Relaxed structures: MoNb on amorphous Al2O3

The learned potential PET-MAD made the oxide and the electrode by melting and quenching. DFT then relaxed the atoms toward forces of 0.1 eV/Å.

A periodic stack of oxide and electrode (Al58Mo36Nb36O87), relaxed in r2SCAN:
217
Lattice="10.5 0 0 0 10.5 0 0 0 27.8357" pbc="T T T"
Al 2.243 6.372 0.024
O 8.502 2.713 0.137
O 6.193 6.915 0.288
Al 4.528 1.413 0.52
O 3.075 2.486 0.513
Al 1.298 3.108 0.455
O 0.62 6.819 0.471
O 8.819 5.925 0.622
O 8.639 8.521 0.639
Al 8.161 10.334 0.55
Al 4.948 5.936 1.114
O 0.591 1.471 1.25
O 10.395 3.97 1.254
O 2.083 9.525 1.283
Al 7.168 7.927 1.401
O 3.344 6.574 1.481
O 6.678 9.594 1.55
Al 10.252 5.68 1.755
Al 8.942 2.659 1.904
O 8.449 0.873 2.007
O 5.483 1.546 2.004
O 7.561 3.662 2.517
O 5.541 5.151 2.546
Al 6.589 0.247 2.872
Al 0.215 1.012 2.913
O 0.975 6.216 2.929
O 7.017 7.161 2.969
Al 1.777 9.597 2.963
Al 6.08 2.828 3.12
Al 2.621 6.685 3.088
Al 7.437 5.363 3.173
O 9.176 5.668 3.289
O 10.476 9.776 3.276
O 9.996 2.483 3.51
O 1.905 0.792 3.611
O 2.538 8.278 3.824
O 6.875 1.551 4.082
O 5.782 9.602 4.132
O 4.85 3.412 4.249
O 3.162 5.418 4.16
Al 4.976 5.233 4.297
Al 10.428 6.222 4.38
Al 6.557 7.965 4.557
O 6.86 5.046 4.858
O 5.114 6.875 4.998
O 8.246 8.528 4.964
Al 9.942 9.347 4.975
Al 10.292 3.122 5.168
O 0.256 7.707 5.196
O 0.552 4.788 5.264
Al 1.983 0.92 5.423
O 3.801 1.13 5.628
Al 2.055 8.346 5.632
O 8.929 0.25 5.748
Al 7.611 1.543 5.696
Al 2.282 5.104 5.694
Al 4.947 10.205 5.653
O 8.651 3.062 5.826
O 1.175 9.886 5.755
Al 4.491 2.762 5.85
O 1 2.221 6.032
O 3.764 8.966 6.131
Al 7.393 4.216 6.349
O 2.411 6.739 6.402
Al 7.74 9.516 6.417
O 6.457 0.315 6.457
O 6.199 2.851 6.455
O 3.436 4.04 6.475
O 6.361 8.254 6.56
Al 4.666 7.497 6.725
O 7.799 4.954 7.873
O 8.373 8.881 7.936
Al 6.924 7.847 8.355
Mo 5.618 2.236 8.475
Mo 2.439 6.598 8.513
Nb 3.584 4.378 8.642
Nb 0.339 2.561 8.703
Mo 3.379 1.35 9.289
Mo 9.152 4.302 9.431
Nb 6.324 5.043 9.446
Mo 4.779 7.093 9.482
Mo 7.473 2.023 9.847
Nb 8.809 9.486 9.83
Mo 3.134 9.078 9.901
Nb 5.495 10.299 9.967
Mo 0.97 5.201 10.163
Nb 0.938 0.16 10.323
Mo 0.8 7.878 10.348
Mo 1.938 2.919 10.646
Nb 5.054 2.988 11.027
Mo 9 6.497 11.105
Mo 7.031 8.148 11.084
Mo 9.596 1.798 11.189
Nb 3.479 5.602 11.294
Mo 7.76 3.787 11.89
Nb 3.537 0.887 12.023
Nb 6.918 0.478 12.079
Nb 4.431 8.633 12.094
Nb 6.073 5.98 12.342
Mo 10.209 4.176 12.521
Mo 1.846 9.04 12.527
Mo 0.801 6.661 12.645
Nb 9.652 9.487 12.648
Mo 0.904 1.396 12.96
Mo 2.262 4.005 13.08
Nb 5.026 3.713 13.542
Nb 8.56 6.791 13.659
Nb 8.503 1.752 13.961
Nb 3.33 6.637 13.966
Nb 6.138 8.518 14.119
Nb 5.349 0.689 14.435
Mo 8.091 4.372 14.608
Nb 2.982 9.63 14.778
Mo 2.928 1.849 14.938
Mo 8.348 9.724 14.908
Mo 0.305 3.055 14.97
Nb 0.6 5.683 15.128
Mo 0.517 8.259 15.11
Mo 5.674 5.978 15.221
Nb 0.288 0.348 15.646
Nb 3.229 4.229 15.936
Nb 5.904 2.894 15.98
Nb 7.963 7.263 16.361
Mo 2.772 7.014 16.679
Nb 4.698 8.677 16.728
Nb 8.662 1.969 16.817
Nb 6.744 10.339 16.906
Mo 9.768 4.683 16.996
Mo 3.988 1.064 17.069
Mo 1.389 2.481 17.441
Mo 7.122 4.562 17.41
Mo 1.892 9.79 17.604
Mo 4.932 5.983 17.681
Nb 9.236 9.278 17.665
Mo 0.303 7.244 17.771
Nb 1.821 5.272 18.39
Mo 4.376 3.661 18.703
Nb 10.498 0.902 18.833
Nb 6.38 2.149 18.762
Mo 9.364 3.365 18.944
Nb 6.375 8.133 18.879
Nb 8.722 6.264 19.116
Mo 4.526 10.188 19.194
Nb 2.798 8.228 19.413
Nb 2.725 1.528 19.521
Al 6.463 5.009 19.967
O 2.2 5.678 20.328
O 8.141 4.487 20.537
O 6.876 6.724 20.497
O 3.571 3.192 20.73
Al 0.572 6.641 20.773
O 6.1 1.645 20.926
O 9.363 7.256 20.872
O 7.067 9.162 21.076
Al 3.526 5.032 21.314
O 1.631 7.908 21.515
Al 5.144 8.353 21.467
Al 5.092 2.917 21.65
Al 9.411 3.878 21.585
Al 6.616 0.195 21.821
Al 7.886 7.681 21.753
O 0.083 5.187 21.91
O 3.997 6.875 21.942
O 5.258 4.647 22.256
O 4.979 9.984 22.368
O 2.655 4.494 22.823
O 6.162 7.595 22.883
Al 2.533 7.448 22.982
O 7.596 0.699 23.093
O 8.799 3.423 23.105
O 4.447 2.197 23.209
Al 1.024 4.993 23.354
Al 5.199 6.112 23.363
Al 4.022 0.36 23.525
O 8.536 7.693 23.45
Al 2.689 2.93 23.825
O 2.356 1.026 23.875
Al 8.073 2.117 23.895
O 1.02 6.731 23.89
O 1.005 3.447 24.216
O 2.865 8.97 24.155
O 3.711 6.543 24.308
Al 10.056 7.699 24.355
Al 7.001 7.92 24.52
O 10.484 9.493 24.526
Al 1.609 10.157 24.73
O 6.348 6.208 24.939
O 9.35 1.538 25.026
O 4.905 0.537 25.059
Al 5.088 2.297 25.082
O 6.817 2.57 25.094
O 3.619 3.29 25.331
O 7.534 9.465 25.328
Al 3.79 7.889 25.354
Al 9.092 10.305 25.431
Al 10.383 2.959 25.462
O 5.384 8.467 25.637
O 9.44 7.424 25.927
O 9.752 4.417 26.059
Al 5.917 10.084 26.2
O 1.797 10.25 26.509
Al 6.168 5.775 26.63
O 0.853 2.26 26.758
Al 7.039 2.532 26.937
O 2.931 7.759 26.897
O 7.111 4.404 27.004
O 5.204 2.512 27.08
Al 3.645 3.704 27.074
O 6.994 0.659 27.201
O 9.577 10.433 27.162
O 4.606 5.2 27.351
Al 0.607 0.674 27.508
Al 8.822 4.42 27.478
O 2.131 4.631 27.555
Al 9.585 7.335 27.597
Al 2.913 9.418 27.648
O 4.437 10.294 27.603

A periodic stack of oxide and electrode (Al58Mo36Nb36O87), relaxed in r2SCAN:
217
Lattice="10.5 0 0 0 10.5 0 0 0 27.912" pbc="T T T"
O 7.375 2.257 0.173
O 2.67 1.55 0.423
Al 8.521 0.962 0.48
O 7.211 7.324 0.527
O 2.692 9.579 0.614
Al 2.416 7.746 0.901
O 5.344 3.331 1.035
Al 7.188 3.921 1.045
Al 0.199 9.758 1.045
O 0.51 2.989 1.098
O 4.358 7.598 1.091
Al 1.662 4.494 1.321
O 0.72 8.131 1.689
Al 2.691 0.474 1.791
O 9.131 0.075 1.89
O 2.287 6.249 1.967
O 0.107 5.105 2.106
O 6.783 5.315 2.183
Al 7.472 6.923 2.315
O 1.086 0.223 2.362
Al 4.298 3 2.434
O 8.18 3.401 2.41
Al 9.928 3.505 2.376
O 2.801 3.892 2.579
Al 0.368 6.727 2.765
O 3.89 1.237 2.922
Al 4.588 7.669 2.853
O 6.321 8.017 3.117
O 9.049 7.004 3.162
Al 10.147 0.602 3.316
O 10.141 2.349 3.723
Al 7.007 4.23 3.738
Al 2.698 5.303 3.7
O 3.827 9.039 3.741
O 5.245 3.644 3.792
O 4.201 6.284 3.958
O 1.323 6.278 4.292
Al 4.353 0.399 4.474
O 9.905 10.05 4.589
O 6.144 10.49 4.603
O 7.018 5.785 4.747
Al 6.524 8.774 4.744
O 7.572 2.856 4.887
O 9.42 4.857 4.873
Al 8.733 6.509 4.958
Al 9.326 3.167 5.126
O 2.607 3.905 5.196
Al 4.342 3.523 5.446
Al 5.396 6.147 5.389
O 7.978 8.225 5.445
Al 6.654 1.493 5.514
Al 3.567 8.511 5.492
O 4.891 1.848 5.612
O 5.26 7.915 5.706
Al 9.511 9.027 5.885
O 3.379 10.245 5.868
O 10.105 7.313 5.998
Al 1.136 6.441 6.08
O 4.958 4.827 6.363
O 2.53 7.494 6.435
O 10.268 2.528 6.471
Al 1.452 3.396 6.6
O 7.551 1.074 6.925
O 1.126 5.049 7.206
O 9.86 10.127 7.232
O 2.421 2.122 7.387
Al 3.08 0.427 7.519
Al 9.268 1.331 7.588
Nb 6.067 0.875 8.639
Mo 2.747 7.821 8.657
Mo 0.517 9.518 8.781
Nb 9.737 5.749 9.155
Nb 2.609 2.277 9.591
Mo 7.423 3.517 9.746
Nb 1.859 5.037 9.684
Nb 7.082 6.396 9.75
Mo 9.81 3 9.95
Mo 4.91 4.231 9.874
Mo 3.229 9.861 9.941
Mo 8.135 0.694 10.026
Mo 5.899 9.184 10.005
Mo 0.98 7.709 10.445
Mo 8.55 8.432 10.388
Nb 4.038 6.899 10.829
Nb 0.291 0.219 10.871
Nb 5.412 1.716 11.047
Mo 1.131 3.171 11.588
Mo 9.315 5.592 11.662
Mo 6.338 4.979 11.884
Nb 3.62 3.876 12.098
Mo 2.828 1.023 12.174
Nb 8.402 2.857 12.171
Nb 1.69 6.129 12.48
Nb 7.096 7.68 12.532
Nb 4.702 9.412 12.462
Nb 7.706 10.491 12.512
Mo 2.022 8.893 12.646
Nb 9.925 8.463 12.857
Nb 0.194 0.915 13.502
Mo 5.348 1.364 13.54
Mo 4.73 6.576 13.475
Nb 0.197 3.77 14.061
Nb 5.551 3.889 14.323
Nb 7.988 5.17 14.337
Mo 2.789 2.503 14.475
Nb 0.148 6.339 14.643
Nb 8.132 2.24 14.801
Nb 2.966 0.013 14.922
Nb 2.957 5.235 14.95
Nb 5.791 9.076 14.931
Nb 2.885 7.861 15.086
Mo 8.4 10.206 15.085
Mo 0.487 9.091 15.247
Nb 8.424 7.66 15.798
Mo 0.311 1.398 16.035
Nb 5.554 1.218 16.062
Nb 5.497 6.427 16.22
Mo 4.116 3.805 16.733
Mo 9.462 4.18 16.738
Mo 1.434 4.052 16.791
Mo 6.862 3.888 16.93
Mo 2.881 1.427 17.265
Mo 8.178 1.667 17.27
Nb 0.319 6.976 17.302
Mo 6.832 8.956 17.349
Mo 4.206 9.217 17.454
Mo 1.731 9.491 17.557
Nb 9.601 9.904 17.728
Nb 2.973 6.5 17.848
Mo 7.676 5.978 17.929
Nb 0.481 2.047 18.404
Nb 5.374 2.122 18.456
Mo 8.664 7.951 18.976
Mo 2.839 3.733 19.125
Mo 5.119 4.775 19.186
Mo 5.694 7.194 19.214
Nb 0.271 4.958 19.469
Al 3.156 1.092 19.844
Mo 0.803 7.337 19.919
Nb 3.693 8.66 19.914
O 5.024 1.371 20.408
Nb 2.842 6.11 20.633
O 7.995 0.843 20.869
O 8.207 8.446 20.906
O 2.768 10.269 20.95
O 2.894 2.476 21.147
O 0.019 0.77 21.23
O 10.431 3.534 21.194
Al 9.162 9.91 21.164
Al 6.298 0.43 21.276
Al 9.319 2.091 21.281
O 5.319 4.047 21.259
O 5.438 9.408 21.301
Al 8.189 6.777 21.577
O 6.299 6.793 21.697
Al 4.65 2.491 21.835
Al 1.276 10.165 21.78
Al 1.61 3.494 21.88
O 0.229 8.742 21.928
O 7.928 4.963 22.223
Al 6.181 5.143 22.268
Al 5.144 8.056 22.365
O 2.63 4.867 22.469
O 6.03 1.532 22.65
O 8.859 2.415 23.006
O 8.841 10.038 22.98
O 8.672 7.239 23.263
Al 8.8 4.135 23.482
O 1.685 10.394 23.514
O 1.316 2.746 23.63
O 4.214 2.797 23.592
O 3.685 8.269 23.576
Al 9.817 8.578 23.57
Al 3.737 4.474 23.784
O 5.395 5.182 23.903
O 6.086 8.341 23.904
Al 8.549 0.956 23.98
O 10.173 4.831 24.341
Al 2.25 8.925 24.339
Al 5.582 1.798 24.383
Al 1.141 1.216 24.545
Al 7.562 7.737 24.566
O 0.761 8.049 24.682
O 5.026 0.21 24.906
Al 1.11 4.015 24.865
Al 4.712 8.989 24.935
O 9.994 0.714 25.023
O 7.873 4.172 25.013
O 7.211 1.148 25.092
O 2.66 4.872 25.142
O 8.807 8.8 25.233
Al 6.227 4.891 25.539
O 7.172 6.518 25.793
O 3.091 9.346 25.826
O 5.544 3.206 25.924
O 1.989 1.319 26.063
Al 9.314 4.497 26.099
O 0.229 3.383 26.304
Al 6.339 10.461 26.301
Al 0.546 7.515 26.401
Al 9.471 10.084 26.355
O 5.668 8.741 26.483
O 9.815 6.255 26.65
Al 3.122 5.503 26.77
O 4.88 5.912 26.753
Al 3.189 0.256 27.036
O 2.103 6.986 27.145
O 7.89 10.289 27.228
O 5.029 0.753 27.345
Al 8.172 6.477 27.252
O 0.003 8.944 27.285
Al 1.103 2.201 27.516
Al 5.64 2.378 27.495
O 8.057 4.738 27.583
Al 5.513 7.404 27.634
O 10.219 0.85 27.68
O 2.429 4.27 27.712

A periodic stack of oxide and electrode (Al58Mo36Nb36O87), relaxed in r2SCAN:
217
Lattice="10.5 0 0 0 10.5 0 0 0 28.003" pbc="T T T"
O 8.425 8.698 0.063
O 6.128 0.345 0.277
O 0.684 0.976 0.298
O 8.336 2.174 0.426
O 5.83 7.706 0.418
Al 6.572 6.154 0.629
Al 6.725 9.181 0.613
Al 9.509 7.468 0.751
Al 9.862 1.735 1.142
Al 3.509 6.348 1.212
Al 2.173 1.706 1.338
O 5.046 5.306 1.307
Al 2.017 9.017 1.479
O 8.153 6.575 1.568
Al 7.178 1.178 1.699
O 0.52 7.912 1.716
O 3.203 3.042 2.03
O 6.064 2.448 2.118
O 3.332 7.959 2.166
O 7.047 9.856 2.237
O 2.324 0.121 2.281
O 0.659 2.385 2.322
Al 4.916 3.695 2.256
O 2.282 5.524 2.313
O 8.935 1.129 2.537
Al 1.074 6.654 2.963
Al 8.315 6.2 3.257
O 10.081 5.806 3.435
Al 2.561 3.922 3.46
Al 10.15 1.669 3.664
O 4.323 4.355 3.837
O 7.365 4.871 3.814
Al 7.014 9.32 3.894
Al 2.335 0.511 4.031
O 8.127 7.817 4.039
Al 3.694 8.153 3.999
O 1.724 7.686 4.236
O 5.533 8.416 4.293
O 0.594 0.399 4.522
O 2.791 2.168 4.453
O 9.839 2.978 4.744
O 7.298 0.271 4.822
O 1.532 4.673 4.785
O 3.356 9.786 4.759
Al 10.257 4.712 4.898
O 3.954 6.866 5.244
Al 4.455 5.205 5.347
Al 7.399 4.657 5.549
O 8.905 5.721 5.739
Al 8.628 7.495 5.706
Al 5.552 7.61 5.948
Al 1.229 7.769 5.924
O 10.043 8.475 5.936
Al 3.713 2.351 5.974
Al 6.905 1.369 6.096
O 6.009 5.676 6.069
Al 0.202 10.171 6.143
O 5.41 2.256 6.321
O 7.824 3.014 6.264
O 3.478 4.096 6.356
Al 9.556 2.676 6.547
O 7.229 8.11 6.54
Al 3.362 9.81 6.625
Al 1.805 4.704 6.712
O 1.675 9.301 6.659
O 3.115 1.016 6.916
O 0.097 4.077 6.851
O 1.65 6.461 6.949
O 10.055 1.057 6.964
O 4.655 8.696 7.097
O 7.21 0.353 7.511
Al 7.479 9.123 8.008
Mo 5.237 2.846 8.555
Mo 3.432 0.838 9.059
Mo 2.947 3.706 9.061
Nb 0.045 4.334 9.133
Nb 2.066 6.394 9.098
Mo 10.497 0.951 9.157
Nb 4.65 9.083 9.26
Mo 8.034 5.144 9.431
Nb 5.365 5.887 9.37
Nb 6.696 0.801 9.492
Mo 9.96 7.159 9.779
Nb 1.647 9.484 9.772
Mo 6.979 7.771 10.179
Nb 9.032 9.829 10.368
Mo 1.741 2.1 10.644
Nb 9.343 2.567 10.849
Nb 6.683 3.489 10.818
Mo 4.051 4.422 11.078
Nb 4.728 1.549 11.246
Nb 3.696 7.361 11.305
Mo 1.382 4.994 11.361
Nb 9.135 5.573 11.708
Nb 0.878 7.794 11.877
Mo 3.157 10.072 11.996
Nb 5.956 9.223 12.141
Nb 0.551 0.328 12.316
Nb 6.156 5.983 12.268
Nb 7.425 1.049 12.476
Nb 8.678 8.594 12.567
Mo 2.938 2.544 13.027
Mo 5.362 3.251 13.391
Nb 0.472 3.474 13.363
Nb 8.051 3.801 13.538
Nb 2.95 5.739 13.546
Mo 4.896 0.446 13.983
Mo 10.494 6.141 14.022
Mo 2.348 8.611 14.039
Mo 9.345 1.165 14.147
Nb 4.961 7.866 14.33
Nb 7.734 6.853 14.356
Mo 10.255 8.944 14.524
Mo 1.768 0.763 14.681
Nb 7.205 9.675 15.143
Mo 5.704 4.867 15.175
Mo 7.208 2.02 15.41
Mo 2.474 3.926 15.506
Mo 4.496 2.306 15.885
Mo 10.28 2.768 15.996
Mo 8.527 4.663 16.03
Mo 3.946 9.935 16.141
Mo 3.577 6.804 16.243
Mo 9.27 7.518 16.498
Mo 9.403 0.039 16.649
Nb 0.871 5.838 16.569
Nb 1.491 8.918 16.782
Nb 6.388 6.727 16.873
Mo 1.954 1.499 17.058
Nb 6.361 0.481 17.636
Nb 3.663 4.54 17.686
Nb 6.342 3.68 17.85
Mo 7.753 8.956 17.972
Nb 8.689 2.471 18.077
Mo 4.491 8.507 18.075
Mo 4.14 1.553 18.218
Nb 0.965 3.72 18.282
Nb 8.649 5.754 18.295
Nb 0.079 0.507 18.745
Mo 10.492 8.184 18.774
Mo 2.618 9.954 19.001
Nb 2.447 6.881 19.147
Nb 5.548 6.088 19.256
Mo 0.151 5.865 19.765
O 9.136 1.426 19.977
Al 8.22 10.179 20.38
Al 7.88 2.464 20.794
O 10.097 9.663 20.782
O 6.63 6.304 21.069
O 3.277 6.651 21.128
O 2.584 10.335 21.223
O 4.643 1.575 21.33
O 6.67 3.731 21.338
Al 3.354 8.568 21.347
O 7.219 0.841 21.413
Al 0.852 0.149 21.538
O 1.116 1.956 21.471
O 9.398 6.175 21.506
Al 9.632 7.993 21.53
O 5.154 9.061 21.451
Al 2.908 1.804 21.722
O 9.052 3.535 21.741
O 3.382 3.686 21.694
Al 7.889 5.077 21.738
O 7.985 8.716 21.676
Al 5.106 3.225 21.842
Al 6.453 7.883 21.818
Al 5.639 0.234 21.923
Al 2.712 5.275 22.152
Al 0.196 3.257 22.294
O 0.957 4.906 22.513
O 0.026 7.717 23.141
O 2.916 8.305 23.118
O 0.676 10.293 23.23
Al 10.058 5.98 23.34
O 2.901 1.514 23.504
O 8.142 5.63 23.47
O 5.919 7.536 23.502
O 5.293 3.102 23.595
O 5.368 0.233 23.651
O 3.643 5.625 23.697
O 0.278 2.622 23.933
Al 4.158 7.338 24.02
Al 1.32 8.703 24.055
Al 1.385 1.03 24.31
Al 4.442 1.7 24.422
Al 7.002 6.502 24.537
Al 4.672 4.419 24.645
O 10.384 5.383 25.049
Al 5.451 9.781 25.183
O 5.773 5.557 25.266
O 1.944 9.956 25.3
O 3.716 3.181 25.446
O 1.683 7.401 25.42
Al 0.125 3.518 25.467
O 4.301 8.37 25.497
O 8.252 7.084 25.68
O 6.997 9.464 25.785
O 4.633 0.682 25.906
O 1.195 1.769 25.973
O 10.011 9.678 26.165
O 9.055 3.701 26.268
Al 8.51 8.839 26.258
Al 8.97 5.575 26.415
Al 1.253 6.05 26.547
Al 2.807 8.295 26.492
Al 2.517 2.812 26.611
O 1.449 4.231 26.62
Al 0.941 10.472 26.782
O 6.031 2.833 26.979
Al 7.62 3.34 27.297
Al 5.084 1.472 27.415
O 10.206 6.379 27.497
O 7.543 5.133 27.551
O 2.736 6.698 27.605
O 2.111 9.34 27.76
O 3.286 1.841 27.87

A periodic stack of oxide and electrode (Al58Mo36Nb36O87), relaxed in r2SCAN:
217
Lattice="10.5 0 0 0 10.5 0 0 0 27.7959" pbc="T T T"
O 8.582 5.752 0.02
O 7.854 0.472 0.175
O 5.5 6.542 0.239
Al 7.354 7.039 0.375
Al 4.579 5.015 0.717
O 4.776 3.119 0.796
O 6.517 8.744 0.937
O 2.857 5.54 1.13
O 3.303 8.516 1.078
O 4.247 0.561 1.164
Al 2.574 10.227 1.156
Al 0.458 2.187 1.323
Al 6.466 3.21 1.303
O 0.324 6.465 1.329
Al 4.947 7.924 1.269
O 1.062 3.809 1.437
Al 1.755 7.617 1.431
Al 8.204 0.777 1.856
O 1.03 9.256 1.861
O 1.89 1.286 1.971
O 6.012 4.746 2.07
O 7.997 7.005 2.111
O 6.749 1.754 2.297
O 9.654 1.665 2.465
Al 1.648 5.166 2.527
O 8.541 9.712 2.546
Al 5.219 0.846 2.592
Al 9.603 6.355 2.656
Al 7.107 8.559 2.732
O 5.48 7.339 2.866
O 2.154 7.002 3.125
Al 10.198 9.28 3.086
O 5.801 9.834 3.197
Al 2.539 2.322 3.318
O 2.825 4.099 3.421
Al 6.145 5.832 3.482
O 0.102 5.151 3.61
O 4.129 1.625 3.727
O 9.815 7.705 3.793
Al 10.101 1.489 4.249
O 1.205 2.174 4.458
O 7.569 5.593 4.545
O 10.367 10.268 4.519
O 7.224 8.321 4.653
Al 2.526 7.515 4.782
O 5.142 5.176 4.889
Al 5.675 9.194 4.854
Al 3.472 4.622 5.014
O 8.693 2.069 5.122
Al 8.72 7.487 5.231
O 4.086 8.469 5.232
Al 0.444 5.183 5.377
Al 4.465 1.724 5.542
O 2.202 5.833 5.455
O 5.816 0.294 5.646
O 6.028 2.755 5.551
Al 6.724 4.419 5.668
O 1.684 8.724 5.791
Al 7.17 1.442 5.886
O 3.293 3.12 5.871
O 3.018 0.697 6.057
O 9.753 6.238 6.085
Al 1.758 2.154 6.292
Al 0.236 9.753 6.315
O 0.352 3.716 6.407
Al 3.207 9.473 6.545
O 9.392 8.571 6.567
O 0.203 1.162 6.688
Al 9.297 2.639 6.881
O 7.942 4.008 6.927
O 8.04 1.298 7.398
Al 9.848 7.078 7.691
O 0.888 9.733 8.112
Mo 0.706 4.159 8.582
Mo 4.926 1.67 8.84
Nb 7.565 4.459 8.934
Nb 0.422 1.185 8.963
Mo 2.74 10.393 9.036
Nb 5.029 9.237 9.133
Nb 7.364 0.509 9.173
Mo 2.686 2.83 9.268
Mo 8.132 8.304 9.633
Mo 5.207 4.025 9.743
Mo 2.215 5.932 9.654
Nb 0.486 8.624 9.908
Nb 9.688 5.743 10.122
Nb 6.087 6.873 10.209
Nb 9.325 2.889 10.762
Mo 6.751 2.196 11.056
Nb 4.296 1.212 11.199
Nb 3.506 8.524 11.21
Nb 9.194 0.022 11.325
Mo 1.606 0.777 11.283
Mo 1.337 3.601 11.321
Nb 3.661 5.05 11.695
Mo 1.102 6.556 11.799
Nb 6.378 9.625 11.774
Nb 7.32 4.869 11.958
Mo 8.646 7.602 11.961
Mo 0.683 9.127 12.605
Mo 5.715 6.688 12.816
Mo 5.337 3.472 13.027
Nb 9.769 4.594 13.05
Nb 8.175 1.953 13.349
Mo 0.351 1.43 13.409
Nb 3.126 10.405 13.481
Nb 2.788 2.654 13.644
Nb 2.857 7.556 13.808
Mo 1.632 4.985 14.045
Nb 8.516 9.59 14.088
Mo 10.394 7.178 14.178
Mo 5.401 8.704 14.172
Nb 5.521 0.888 14.371
Mo 7.327 4.044 14.757
Nb 4.303 5.376 14.93
Nb 7.515 6.75 14.906
Mo 1.03 9.444 15.152
Mo 10.105 2.754 15.426
Mo 9.789 5.372 15.929
Mo 2.453 1.133 16.11
Nb 4.612 3.019 16.067
Mo 9.691 0.362 16.261
Mo 1.986 6.901 16.287
Nb 7.448 1.835 16.352
Mo 1.744 3.903 16.441
Mo 3.802 9.348 16.389
Nb 7.04 9.392 16.391
Mo 9.623 8.046 16.563
Mo 5.189 7.236 16.794
Nb 6.554 4.895 17.129
Nb 5.215 0.962 17.627
Mo 9.111 3.53 17.566
Nb 1.14 9.302 17.85
Mo 3.664 5.175 17.881
Nb 0.542 5.856 18.143
Mo 7.938 6.858 18.134
Mo 2.857 2.584 18.396
Nb 0.25 1.428 18.546
Mo 7.931 1.149 18.847
Nb 5.87 8.937 18.757
Nb 3.102 7.56 18.85
Nb 8.809 9.37 18.86
Nb 3.203 0.024 18.985
Mo 5.023 3.412 19.058
Nb 5.763 6.463 19.582
O 9.315 6.134 19.791
Al 0.129 7.485 20.312
O 0.13 1.077 20.713
O 9.285 8.645 20.778
O 7.856 2.024 20.964
Al 3.285 2.137 20.964
Al 1.254 10.254 21.093
O 6.767 7.316 21.25
O 3.07 0.323 21.313
Al 9.168 5.26 21.347
O 1.374 8.446 21.251
O 4.94 3.073 21.535
O 10.15 3.758 21.517
Al 9.514 2.095 21.563
O 0.446 6.163 21.729
Al 6.696 2.934 21.922
O 7.527 4.564 21.985
Al 8.041 8.364 21.981
O 2.469 3.264 22.128
Al 1.177 4.525 22.288
O 5.119 5.635 22.496
Al 3.92 4.31 22.598
Al 6.84 6.137 22.629
Al 1.813 7.278 22.556
O 3.426 8.213 22.734
O 2.649 5.665 22.796
O 8.676 6.654 22.777
O 1.31 10.46 22.948
O 7.749 9.701 22.986
Al 3.043 9.942 23.154
O 9.39 1.429 23.261
Al 4.509 7.039 23.43
O 6.572 1.993 23.508
Al 7.813 0.684 23.818
O 6.287 7.405 23.829
O 0.303 4.709 23.851
O 4.165 0.533 23.972
Al 9.991 6.326 24.005
O 0.75 7.596 24.049
Al 0.334 0.824 24.088
O 4.447 3.677 24.271
Al 5.025 1.986 24.457
O 2.773 9.243 24.947
O 0.942 2.214 25.048
O 4.38 6.642 25.155
Al 0.11 3.795 25.332
Al 4.761 4.951 25.526
Al 1.189 8.658 25.491
O 0.391 10.3 25.543
O 7.782 0.559 25.604
O 9.322 5.928 25.557
Al 6.029 7.464 25.603
Al 3.993 10.24 25.746
O 8.967 3.263 25.753
O 6.493 5.25 25.797
O 5.435 9.234 26.118
O 4.758 1.434 26.172
Al 8.052 4.684 26.444
Al 1.206 1.207 26.551
O 7.5 7.967 26.581
O 0.781 4.769 26.699
Al 8.48 1.817 26.839
O 3.789 4.613 26.898
O 0.841 7.691 26.93
Al 7.063 9.737 26.877
O 2.585 0.118 27.146
Al 10.283 6.253 27.157
O 2.301 2.517 27.349
O 10.263 1.641 27.576
Al 3.92 1.843 27.684
O 7.547 3.187 27.721
Al 2.142 4.273 27.695
